Relaxed structures from a DFT study of an O vacancy in amorphous InGaZnO4 of low density (4.75 g/cm³)

They can include metastable forms and reference structures, such as a clean host or a free molecule. Learned potentials proposed many of the starting structures, and made any amorphous part.

A periodic cell (Ga24In24O95Zn24, charge +2), relaxed in r2SCAN:
167
Lattice="13.7735 0 0 0 13.7735 0 0 0 13.7735" pbc="T T T"
O 8.633 8.477 0.012
O 3.466 9.748 0.13
Ga 13.128 1.619 0.188
O 0.896 12.267 0.182
O 2.541 7.036 0.341
O 11.989 0.188 0.368
O 8.589 2.174 0.4
O 5.715 7.734 0.404
O 5.344 2.8 0.523
O 9.872 5.417 0.624
Ga 1.875 10.762 0.637
Ga 2.507 5.211 0.685
In 10.574 8.973 0.685
Ga 7.52 7.149 0.813
Zn 12.656 12.144 0.815
Zn 4.787 1.015 0.929
O 6.81 10.891 0.996
Zn 7.045 12.736 0.966
O 3.058 0.263 1.054
O 12.373 4.946 1.339
O 7.238 5.343 1.485
In 4.027 7.733 1.637
O 8.928 13.443 1.597
O 4.02 5.316 1.85
O 13.299 2.138 1.939
Zn 5.603 4.183 1.856
O 1.48 4.601 2.132
Ga 10.913 5.802 2.104
O 6.211 0.362 2.235
In 8.061 1.495 2.344
Ga 13.549 3.934 2.321
O 11.078 7.602 2.283
O 9.814 10.099 2.319
O 2.343 11.342 2.324
Zn 7.699 9.976 2.402
O 7.673 8.004 2.585
O 11.95 12.521 2.623
O 4.868 9.46 2.789
In 2.391 13.54 2.919
Zn 12.699 0.483 2.951
In 9.986 12.073 2.955
O 7.027 3.166 3.095
Zn 8.102 4.835 3.207
Ga 3.799 10.861 3.29
O 10.009 4.944 3.498
O 3.206 7.408 3.518
Zn 10.109 8.55 3.532
O 3.738 1.407 3.705
In 2.677 5.418 3.655
O 0.621 0.032 3.796
Ga 5.267 0.355 3.84
O 4.178 12.598 3.913
O 12.98 4.247 4.026
O 7.987 11.104 4.031
O 9.406 2.062 4.194
Ga 7.558 7.579 4.385
In 11.114 3.506 4.527
O 6.999 5.877 4.506
O 12.065 1.359 4.71
In 4.471 8.561 4.699
O 3.969 4.189 4.771
Zn 7.565 2.428 4.912
O 9.706 12.976 4.851
O 6.687 0.611 4.954
Zn 7.741 12.795 5.03
Ga 3.245 2.511 5.106
O 9.105 8.325 5.053
O 3.408 10.299 5.062
Ga 10.4 0.792 5.254
O 1.447 5.775 5.345
O 1.439 2.644 5.42
O 6.459 8.679 5.556
In 0.345 0.836 5.675
In 5.616 4.973 5.733
In 0.161 4.257 5.943
In 8.213 10.062 5.883
Zn 3.284 11.996 5.884
O 4.348 7.011 6.125
O 6.849 3.42 6.284
O 1.991 13.417 6.301
O 11.886 3.844 6.46
Zn 2.458 6.833 6.451
O 4.037 1.852 6.619
O 7.427 11.898 6.753
O 10.214 1.46 6.992
Zn 5.823 2.144 7.252
O 4.361 12.792 7.338
Ga 3.16 0.456 7.473
O 13.318 1.543 7.511
In 5.811 7.761 7.462
Ga 11.689 2.437 7.647
O 9.282 9.867 7.646
O 5.803 5.506 7.78
Ga 6.11 12.764 7.811
O 6.838 0.685 8.048
O 7.747 7.383 8.04
Zn 8.753 0.862 8.067
O 0.695 4.339 8.089
O 2.184 7.208 8.295
Ga 7.502 5.723 8.736
Zn 0.847 2.185 8.816
In 8.611 11.399 8.823
Ga 1.91 5.453 8.889
O 4.992 8.958 8.89
O 2.409 1.105 8.981
Zn 8.99 8.492 9.005
O 5.614 2.911 9.073
O 12.651 6.826 9.205
O 9.559 13.14 9.158
O 6.593 11.813 9.278
O 11.474 3.113 9.376
Ga 5.145 4.612 9.375
O 8.919 4.905 9.376
O 3.38 4.77 9.74
Zn 3.442 8.225 9.663
In 13.001 4.774 9.818
In 0.477 7.968 9.794
O 8.45 1.733 9.929
Ga 6.534 1.709 10.103
Zn 9.633 3.313 10.19
O 6.306 5.753 10.236
O 8.276 9.904 10.311
In 6.107 10.103 10.283
O 5.349 0.336 10.511
O 0.218 2.908 10.514
O 1.183 5.928 10.543
Zn 3.428 0.967 10.572
O 1.992 9.084 10.578
Ga 9.399 0.265 10.727
O 9.506 7.536 10.673
In 11.545 7.446 11.024
O 12.893 9.095 10.963
Zn 12.273 2.105 11.065
Zn 8.846 5.75 11.205
O 3.677 7.178 11.389
O 10.902 0.885 11.51
Ga 2.87 5.432 11.531
O 11.969 5.468 11.45
O 3.398 2.433 11.792
O 6.521 2.66 11.781
O 6.338 8.669 11.801
Zn 8.38 8.7 11.897
O 5.304 11.177 11.893
Ga 5.002 12.963 11.942
Zn 1.499 2.843 12.049
O 9.559 4.069 12.013
O 3.162 13.276 11.969
In 5.689 6.671 12.084
O 8.541 13.66 12.315
O 4.521 4.959 12.424
Ga 4.879 3.165 12.544
In 2.391 8.458 12.561
O 7.601 6.097 12.761
Ga 12.917 9.444 12.787
Zn 7.235 1.256 12.88
O 12.274 2.819 12.91
O 1.864 4.585 12.875
O 0.879 1.271 13.014
O 11.762 7.967 13.084
In 11.413 4.64 13.199
Ga 2.011 13.64 13.341
O 5.893 13.692 13.408
In 10.096 0.599 13.546
O 0.828 9.464 13.547
In 5.604 9.848 13.502
In 8.256 4.254 13.671
O 11.871 10.592 13.769

A periodic cell (Ga24In24O95Zn24, charge +2), relaxed in HSE06:
167
Lattice="13.7735 0 0 0 13.7735 0 0 0 13.7735" pbc="T T T"
O 8.656 8.467 0.018
O 3.456 9.798 0.086
Ga 13.119 1.619 0.192
O 0.892 12.265 0.156
O 11.971 0.198 0.35
O 8.591 2.181 0.393
O 2.546 7.065 0.371
O 5.709 7.74 0.406
O 5.298 2.802 0.505
O 9.911 5.401 0.622
Ga 1.865 10.766 0.624
Ga 2.487 5.238 0.701
In 10.588 8.964 0.692
Ga 7.513 7.16 0.809
Zn 12.641 12.148 0.794
Zn 4.777 1.007 0.92
O 6.802 10.877 0.994
Zn 7.032 12.726 0.969
O 3.039 0.263 1.064
O 12.396 4.952 1.342
O 7.258 5.341 1.469
O 8.924 13.449 1.609
In 4.05 7.69 1.661
Zn 5.612 4.186 1.814
O 4.016 5.316 1.846
O 13.298 2.14 1.937
O 1.479 4.614 2.149
Ga 10.936 5.801 2.108
O 6.201 0.363 2.226
In 8.055 1.488 2.327
Ga 13.553 3.93 2.332
O 11.085 7.6 2.289
O 9.842 10.107 2.323
O 2.304 11.34 2.32
Zn 7.728 9.976 2.393
O 7.652 8.004 2.583
O 11.954 12.532 2.607
O 4.811 9.451 2.791
In 2.391 13.54 2.925
Zn 12.717 0.483 2.979
In 10.004 12.082 2.953
O 7.056 3.154 3.075
Zn 8.11 4.832 3.204
Ga 3.745 10.847 3.292
O 10.027 4.937 3.491
O 3.245 7.37 3.541
Zn 10.156 8.576 3.553
O 3.737 1.391 3.735
In 2.677 5.405 3.673
O 0.643 0.045 3.819
Ga 5.259 0.331 3.831
O 4.157 12.581 3.897
O 12.98 4.228 4.035
O 8.014 11.083 4.039
O 9.423 2.068 4.209
Ga 7.563 7.581 4.379
In 11.114 3.508 4.538
O 7.004 5.879 4.508
O 12.075 1.35 4.73
In 4.473 8.569 4.706
O 3.962 4.186 4.795
O 9.72 12.983 4.835
O 6.692 0.583 4.92
Zn 7.556 2.401 4.897
O 9.107 8.323 5.043
Zn 7.76 12.776 5.031
Ga 3.244 2.502 5.129
O 3.376 10.281 5.063
Ga 10.406 0.795 5.261
O 1.437 2.639 5.448
O 1.445 5.771 5.352
O 6.46 8.674 5.551
In 0.348 0.832 5.695
In 5.625 4.969 5.722
In 0.163 4.257 5.949
In 8.219 10.05 5.882
Zn 3.253 11.968 5.909
O 4.333 7.052 6.152
O 6.815 3.396 6.252
O 1.963 13.389 6.333
Zn 2.433 6.879 6.441
O 11.892 3.833 6.457
O 4.018 1.828 6.64
O 7.421 11.879 6.746
O 10.219 1.446 7.003
Zn 5.808 2.14 7.263
O 4.356 12.772 7.34
Ga 3.148 0.427 7.484
O 13.308 1.53 7.521
In 5.809 7.77 7.463
Ga 11.687 2.434 7.649
O 9.292 9.88 7.636
O 5.824 5.512 7.754
Ga 6.108 12.75 7.803
O 6.832 0.67 8.035
O 7.742 7.403 8.029
Zn 8.752 0.844 8.08
O 0.679 4.364 8.092
O 2.147 7.227 8.293
Ga 7.507 5.744 8.719
Zn 0.831 2.148 8.84
In 8.605 11.387 8.82
Ga 1.897 5.471 8.886
O 5.002 8.942 8.909
O 2.396 1.071 8.99
Zn 9.008 8.494 8.994
O 5.633 2.932 9.075
O 12.657 6.825 9.222
O 9.541 13.119 9.175
O 6.591 11.785 9.256
O 11.473 3.122 9.372
Ga 5.155 4.633 9.36
O 8.909 4.916 9.365
O 3.394 4.822 9.707
Zn 3.426 8.235 9.666
In 13.004 4.776 9.816
In 0.472 7.971 9.801
O 8.442 1.722 9.934
Ga 6.526 1.712 10.104
Zn 9.619 3.32 10.178
O 6.307 5.79 10.206
O 8.271 9.897 10.298
In 6.111 10.098 10.288
O 5.349 0.334 10.509
O 0.211 2.917 10.517
O 1.194 5.935 10.546
Zn 3.423 0.958 10.578
O 1.977 9.074 10.595
Ga 9.395 0.259 10.732
O 9.528 7.544 10.673
In 11.555 7.441 11.034
O 12.884 9.09 10.961
Zn 12.261 2.115 11.068
Zn 8.848 5.76 11.195
O 3.681 7.199 11.412
O 10.89 0.89 11.509
Ga 2.888 5.449 11.517
O 12.002 5.475 11.461
O 3.389 2.454 11.761
O 6.508 2.643 11.778
O 6.343 8.682 11.818
Zn 8.387 8.704 11.899
O 5.319 11.18 11.887
Ga 5.004 12.961 11.938
O 9.571 4.088 12.006
O 3.169 13.283 11.985
Zn 1.496 2.86 12.063
In 5.703 6.683 12.066
O 8.548 13.661 12.323
O 4.555 4.962 12.357
Ga 4.87 3.169 12.524
In 2.395 8.47 12.575
O 7.601 6.1 12.757
Ga 12.915 9.445 12.782
Zn 7.232 1.255 12.881
O 12.269 2.821 12.917
O 1.903 4.608 12.878
O 0.879 1.284 13.031
O 11.766 7.971 13.084
In 11.444 4.649 13.199
Ga 2.002 13.645 13.345
O 5.891 13.688 13.404
In 10.089 0.607 13.538
O 0.822 9.459 13.545
In 5.585 9.856 13.502
In 8.299 4.273 13.67
O 11.862 10.585 13.76

A periodic cell (Ga24In24O95Zn24, charge +2), relaxed in r2SCAN:
167
Lattice="13.7735 0 0 0 13.7735 0 0 0 13.7735" pbc="T T T"
O 1.034 12.266 0.04
O 8.678 8.401 0.122
O 3.526 9.718 0.131
Ga 13.234 1.583 0.276
O 2.57 7.024 0.279
Zn 12.885 12.203 0.276
O 8.628 2.251 0.419
O 5.527 2.833 0.513
O 9.831 5.385 0.567
O 5.783 7.889 0.599
Ga 1.971 10.75 0.595
Ga 2.518 5.215 0.7
Zn 4.805 1.074 0.845
In 10.622 9.015 0.752
O 12.143 0.12 0.946
Zn 6.986 12.769 0.889
O 3.07 0.326 1.003
O 6.819 10.919 1.042
Ga 7.496 7.305 1.07
O 12.271 4.896 1.373
O 7.237 5.465 1.441
In 4.027 7.7 1.623
O 8.924 13.51 1.601
O 13.622 2.284 1.904
Zn 5.595 4.242 1.867
O 4.014 5.352 1.867
Ga 10.803 5.817 2.07
O 6.176 0.372 2.193
O 1.44 4.81 2.176
In 7.992 1.55 2.309
O 10.907 7.596 2.327
O 2.38 11.392 2.272
Ga 13.56 4.082 2.37
O 10.271 10.217 2.458
Zn 6.891 9.975 2.712
O 7.709 8.158 2.789
Zn 12.849 0.791 2.908
O 4.939 9.574 2.941
In 9.419 11.96 2.913
In 2.399 13.595 2.877
O 7.018 3.222 3.059
Zn 8.007 4.929 3.217
Ga 3.759 10.928 3.35
O 9.919 5.002 3.509
O 3.196 7.501 3.489
Zn 9.888 8.616 3.529
O 3.697 1.45 3.63
In 2.68 5.501 3.708
O 0.567 13.681 3.737
Ga 5.234 0.415 3.811
O 4.154 12.654 3.941
O 12.937 4.208 4.074
O 7.814 11.104 4.058
O 9.408 2.137 4.234
O 6.736 5.924 4.338
O 12.073 1.234 4.641
In 11.024 3.62 4.587
Ga 7.486 7.533 4.574
O 3.981 4.181 4.676
O 9.637 12.99 4.727
In 4.378 8.595 4.807
O 6.69 0.688 4.878
Zn 7.544 2.554 4.891
Ga 3.231 2.544 5.081
O 3.304 10.335 5.071
Zn 7.665 12.86 5.143
Ga 10.371 0.791 5.188
O 9.054 8.319 5.175
O 1.408 2.561 5.387
O 1.461 5.711 5.41
O 6.434 8.782 5.638
In 0.338 0.747 5.674
In 5.479 5.038 5.874
In 0.178 4.192 5.99
In 8.191 10.062 5.998
Zn 3.265 11.971 5.981
O 4.386 7.09 6.185
O 6.687 3.398 6.259
O 1.948 13.356 6.368
O 4.042 1.702 6.488
O 11.876 3.76 6.489
Zn 2.655 6.454 6.649
O 7.432 11.886 6.77
O 10.249 1.34 6.971
Zn 5.827 1.978 7.149
O 6.76 6.034 7.142
O 4.367 12.764 7.407
Ga 3.154 0.437 7.488
O 13.324 1.455 7.519
In 5.884 7.876 7.555
Ga 11.697 2.34 7.668
O 3.714 4.871 7.675
O 9.234 9.805 7.788
Ga 6.116 12.685 7.909
O 6.904 0.595 8.029
Zn 8.813 0.749 8.092
O 0.68 4.189 8.157
O 2.126 7.082 8.398
Zn 0.861 2.173 8.817
Ga 7.386 5.814 8.835
O 4.855 9.093 8.845
Ga 2.119 5.185 8.872
O 2.461 1.139 9.005
O 5.568 2.738 8.962
In 8.688 11.339 9.034
Ga 4.7 4.295 9.149
O 7.371 7.695 9.064
Zn 9.091 8.501 9.232
O 9.633 13.092 9.236
O 12.595 6.69 9.305
O 6.644 11.673 9.305
O 11.458 2.972 9.415
O 8.839 4.954 9.387
Zn 3.393 8.17 9.584
In 0.526 7.788 9.765
O 8.521 1.666 9.95
In 13.096 4.698 9.886
O 5.832 5.553 9.856
Ga 6.575 1.675 10.049
Zn 9.6 3.334 10.099
O 3.14 4.217 10.154
In 6.19 9.902 10.269
O 5.409 0.268 10.436
O 1.194 5.814 10.524
Zn 3.517 0.96 10.571
O 0.184 2.783 10.61
O 1.979 9.031 10.578
O 8.38 9.953 10.581
Ga 9.52 0.236 10.803
O 9.664 7.521 10.84
O 12.982 8.944 11.008
Zn 12.302 1.915 11.055
Zn 8.977 5.725 11.177
In 11.675 7.297 11.189
O 3.657 7.08 11.314
O 11.155 0.525 11.563
O 12.16 5.315 11.633
Ga 2.794 5.376 11.607
O 6.513 2.646 11.709
In 5.677 6.504 11.783
O 6.327 8.532 11.851
O 5.432 11.123 11.861
Ga 5.081 12.898 11.867
O 3.226 13.159 11.884
Zn 1.605 2.778 12.019
O 9.593 3.982 11.983
Zn 8.383 8.567 12.008
O 3.46 2.147 12.107
O 8.699 0.02 12.431
O 7.535 5.949 12.469
In 2.44 8.446 12.511
Ga 4.912 3.171 12.553
O 4.476 4.945 12.566
Ga 12.995 9.393 12.792
O 0.812 1.181 12.925
Zn 7.306 1.319 12.862
O 1.823 4.486 12.96
O 11.839 2.422 13.208
In 11.342 4.455 13.245
O 11.837 7.976 13.221
Ga 2.135 13.683 13.237
O 5.926 13.728 13.324
In 5.662 9.838 13.475
In 10.29 0.821 13.597
In 8.178 4.307 13.608
O 0.891 9.463 13.568
O 11.944 10.652 13.664

A periodic cell (Ga24In24O95Zn24, charge +2), relaxed in HSE06:
167
Lattice="13.7735 0 0 0 13.7735 0 0 0 13.7735" pbc="T T T"
O 1.001 12.222 0.023
O 8.675 8.402 0.104
O 3.497 9.707 0.116
Ga 13.187 1.574 0.317
O 8.596 2.275 0.306
O 2.535 7.028 0.309
Zn 12.843 12.216 0.251
O 5.555 2.799 0.494
O 9.862 5.366 0.606
O 5.754 7.905 0.615
Ga 1.94 10.719 0.608
Zn 4.737 1.047 0.738
In 10.595 9.08 0.723
Ga 2.454 5.231 0.751
Zn 6.961 12.73 0.807
O 12.088 0.116 0.915
O 3.02 0.3 0.982
O 6.756 10.895 1.002
Ga 7.475 7.363 1.079
O 12.296 4.963 1.409
O 7.236 5.499 1.38
In 4.008 7.682 1.627
O 8.818 13.54 1.586
Zn 5.589 4.299 1.742
O 13.547 2.299 1.94
O 3.983 5.351 1.871
O 6.041 0.322 2.119
In 7.741 1.554 2.066
Ga 10.835 5.909 2.071
O 1.411 4.8 2.233
O 10.928 7.691 2.299
O 2.369 11.362 2.272
Ga 13.518 4.092 2.435
O 10.263 10.321 2.417
Zn 6.865 10.024 2.709
O 7.701 8.207 2.771
In 9.414 12.05 2.926
In 2.425 13.579 2.867
Zn 12.926 0.825 3.02
O 7.107 3.236 3
O 4.925 9.583 2.984
Zn 8.047 4.96 3.141
Ga 3.726 10.918 3.382
O 9.93 5.19 3.547
O 3.209 7.486 3.493
Zn 9.955 8.73 3.528
O 3.686 1.448 3.634
In 2.658 5.507 3.744
Ga 5.206 0.401 3.792
O 0.65 13.675 3.77
O 4.132 12.643 3.945
O 7.837 11.132 4.048
O 12.911 4.189 4.143
O 6.806 5.956 4.299
O 9.596 2.318 4.46
Ga 7.526 7.577 4.538
In 10.966 3.883 4.743
O 3.95 4.181 4.703
O 9.619 13.122 4.694
O 6.712 0.697 4.766
O 12.198 1.012 4.783
Zn 7.666 2.514 4.813
In 4.375 8.585 4.816
Ga 3.224 2.525 5.095
O 9.076 8.387 5.141
O 3.288 10.309 5.099
Zn 7.681 12.892 5.138
Ga 10.452 0.854 5.263
O 1.411 2.523 5.443
O 1.454 5.694 5.442
O 6.451 8.762 5.645
In 0.357 0.686 5.747
In 5.551 5.016 5.745
In 0.207 4.16 6.043
In 8.17 10.086 5.994
O 6.691 3.355 6.12
Zn 3.221 11.908 6.064
O 4.403 7.061 6.155
O 4.052 1.65 6.473
O 1.928 13.298 6.468
O 11.909 3.8 6.582
Zn 2.682 6.417 6.683
O 7.407 11.901 6.742
O 10.311 1.307 7.07
Zn 5.847 1.994 7.093
O 6.706 5.95 7.134
O 4.37 12.737 7.437
Ga 3.17 0.417 7.514
In 5.894 7.815 7.536
O 13.352 1.467 7.578
Ga 11.733 2.344 7.727
O 3.631 4.868 7.721
O 9.23 9.822 7.765
Ga 6.124 12.681 7.914
O 6.911 0.6 8.034
Zn 8.839 0.719 8.127
O 0.674 4.195 8.209
O 2.113 7.089 8.417
Ga 7.378 5.747 8.803
Zn 0.88 2.182 8.864
O 5.606 2.774 8.896
Ga 2.112 5.185 8.921
O 4.892 9.02 8.854
O 2.486 1.153 9.012
O 7.42 7.621 8.98
Ga 4.68 4.291 9.134
In 8.698 11.303 9.057
Zn 9.1 8.474 9.183
O 8.828 4.886 9.346
O 12.613 6.677 9.335
O 6.663 11.647 9.287
O 9.639 13.042 9.264
O 11.482 2.984 9.468
Zn 3.389 8.159 9.598
O 5.819 5.553 9.826
In 0.533 7.783 9.771
In 13.116 4.702 9.935
Ga 6.555 1.644 9.969
O 8.525 1.624 9.975
Zn 9.603 3.299 10.114
O 3.159 4.209 10.196
In 6.18 9.893 10.26
O 5.379 0.249 10.391
Zn 3.498 0.962 10.596
O 1.216 5.82 10.559
O 1.98 9.015 10.599
O 8.355 9.904 10.555
O 0.205 2.791 10.66
Ga 9.545 0.201 10.812
O 9.694 7.513 10.8
O 12.991 8.938 11.007
Zn 12.316 1.926 11.074
Zn 9.011 5.719 11.1
In 11.688 7.302 11.195
O 3.66 7.075 11.354
O 11.161 0.539 11.578
O 6.484 2.612 11.632
Ga 2.824 5.368 11.64
O 12.21 5.345 11.683
In 5.688 6.489 11.739
O 6.309 8.518 11.838
O 5.395 11.102 11.829
Ga 5.047 12.877 11.82
O 3.196 13.155 11.882
O 9.644 4.027 11.973
Zn 8.373 8.508 11.98
O 3.471 2.13 12.149
Zn 1.609 2.767 12.086
O 7.559 5.949 12.387
O 8.724 13.752 12.435
Ga 4.934 3.161 12.526
In 2.415 8.429 12.524
O 4.529 4.935 12.563
Zn 7.315 1.29 12.737
Ga 12.98 9.393 12.787
O 0.78 1.178 12.979
O 1.857 4.484 12.992
O 11.818 2.447 13.243
O 11.794 8.005 13.208
Ga 2.08 13.642 13.231
In 11.379 4.482 13.276
O 5.922 13.718 13.251
In 5.611 9.819 13.444
In 10.281 0.843 13.585
In 8.229 4.363 13.56
O 0.864 9.433 13.583
O 11.917 10.661 13.62

A periodic cell (Ga24In24O95Zn24, charge +2), relaxed in r2SCAN:
167
Lattice="13.7735 0 0 0 13.7735 0 0 0 13.7735" pbc="T T T"
O 12.04 0.28 0.048
Ga 13.138 1.768 0.13
In 8.514 4.36 0.094
O 8.7 8.336 0.064
O 0.9 12.209 0.133
O 3.47 9.634 0.241
O 10.37 5.176 0.27
O 8.615 2.256 0.375
O 5.807 7.734 0.511
O 5.509 2.673 0.584
O 2.543 6.945 0.559
Zn 12.648 12.189 0.626
In 10.647 8.914 0.705
Ga 1.87 10.716 0.667
Zn 4.784 0.926 0.907
Ga 2.64 5.117 0.854
Zn 7.038 12.694 0.919
O 3.066 0.178 1.032
O 6.735 10.851 1.005
Ga 7.554 7.373 1.16
O 12.751 5.293 1.387
O 7.509 5.535 1.534
O 8.899 13.466 1.525
In 4.107 7.696 1.714
O 13.191 2.233 1.911
Zn 5.609 4.064 1.948
Ga 10.999 5.709 1.929
O 4.163 5.312 1.974
O 6.207 0.304 2.238
In 8.007 1.501 2.307
Ga 13.651 3.99 2.341
O 1.651 4.458 2.289
O 10.742 7.472 2.255
O 10.025 10.107 2.335
O 2.334 11.326 2.342
O 11.895 12.682 2.373
Zn 6.983 10.084 2.733
O 7.586 8.183 2.842
In 9.997 12.062 2.844
Zn 12.716 0.537 2.896
In 2.395 13.547 2.912
O 4.969 9.538 2.961
O 7.06 3.226 3.058
O 10.079 4.738 3.243
Zn 8.143 4.884 3.313
Ga 3.757 10.876 3.358
Zn 9.912 8.618 3.514
O 3.272 7.451 3.567
O 3.72 1.419 3.656
O 0.613 0.058 3.763
Ga 5.239 0.361 3.848
In 2.713 5.476 3.799
O 13.017 4.256 4.02
O 4.148 12.607 3.954
O 9.367 2.001 4.129
O 7.876 11.07 4.111
In 11.169 3.418 4.415
O 7.047 5.87 4.611
Ga 7.552 7.59 4.615
O 12.032 1.326 4.667
O 4.046 4.136 4.695
O 9.699 12.911 4.748
O 6.69 0.62 4.918
Zn 7.578 2.426 4.897
In 4.421 8.595 4.86
Zn 7.722 12.798 5.015
Ga 3.234 2.517 5.096
O 3.322 10.31 5.102
Ga 10.357 0.737 5.18
O 9.12 8.359 5.185
O 1.429 2.632 5.455
O 1.487 5.78 5.476
In 0.347 0.814 5.663
O 6.457 8.714 5.734
In 5.575 4.946 5.823
In 0.152 4.272 5.953
In 8.226 10.116 6.003
Zn 3.204 11.976 5.96
O 4.383 7.029 6.195
O 6.813 3.353 6.264
O 11.862 3.763 6.373
O 1.917 13.372 6.368
O 4.042 1.675 6.501
Zn 2.664 6.445 6.795
O 7.472 11.992 6.795
O 10.164 1.377 6.931
Zn 5.757 2.104 7.216
O 4.296 12.74 7.403
Ga 3.114 0.435 7.507
O 13.27 1.408 7.497
Ga 11.683 2.345 7.534
O 3.5 4.719 7.642
In 5.812 7.739 7.591
O 6.025 5.557 7.742
O 9.258 9.949 7.789
Ga 6.056 12.725 7.834
Zn 8.688 0.769 7.999
O 6.772 0.653 8.073
O 0.478 4.248 8.162
O 7.58 7.518 8.602
O 2.049 6.867 8.685
Ga 2.047 4.952 8.764
Zn 0.718 2.084 8.857
O 2.392 1.158 9.002
O 5.456 2.893 9.007
O 4.829 8.865 8.994
In 8.579 11.462 9.006
Ga 4.758 4.573 9.064
Ga 7.309 5.76 9.08
O 12.535 6.826 9.121
Zn 9.038 8.6 9.144
O 11.445 3.093 9.228
O 9.562 13.21 9.248
O 6.51 11.696 9.254
O 8.819 4.946 9.511
Zn 9.597 3.285 9.673
O 8.37 1.805 9.807
In 12.81 4.817 9.789
Zn 3.402 7.964 9.845
Ga 6.429 1.72 10.015
In 0.451 7.732 9.953
O 3.092 4.517 10.199
O 5.829 5.633 10.217
In 6.065 9.973 10.285
O 5.301 0.297 10.462
O 0.187 2.918 10.521
O 8.235 10.008 10.495
Zn 3.41 1.01 10.609
Ga 9.358 0.461 10.737
O 9.561 7.676 10.773
O 1.958 8.845 10.777
In 11.585 7.433 10.974
O 12.873 9.1 10.962
Zn 12.23 2.338 11.182
Zn 9.269 5.748 11.24
O 11.175 5.269 11.255
O 0.005 6.037 11.4
O 10.637 1.447 11.577
O 3.717 7.03 11.625
O 6.518 2.578 11.713
Ga 3.127 5.276 11.85
O 6.354 8.543 11.851
O 5.265 11.107 11.866
Ga 4.977 12.909 11.886
O 3.141 13.237 11.937
O 3.439 2.356 11.983
Zn 1.502 2.856 12.047
Zn 8.378 8.723 11.983
In 5.862 6.506 12.152
O 8.567 13.682 12.302
O 7.788 5.649 12.442
Ga 4.981 3.079 12.619
In 2.34 8.271 12.735
O 4.681 4.887 12.828
Ga 12.974 9.356 12.777
Zn 7.22 1.242 12.868
O 12.611 3.206 12.917
O 0.91 1.28 13.046
O 1.928 4.538 13.04
In 12.403 5.304 13.053
O 11.913 7.755 13.139
Ga 2.002 13.612 13.315
O 5.895 13.633 13.357
In 5.557 9.806 13.471
In 10.067 0.657 13.58
O 0.817 9.382 13.665
O 11.883 10.513 13.695
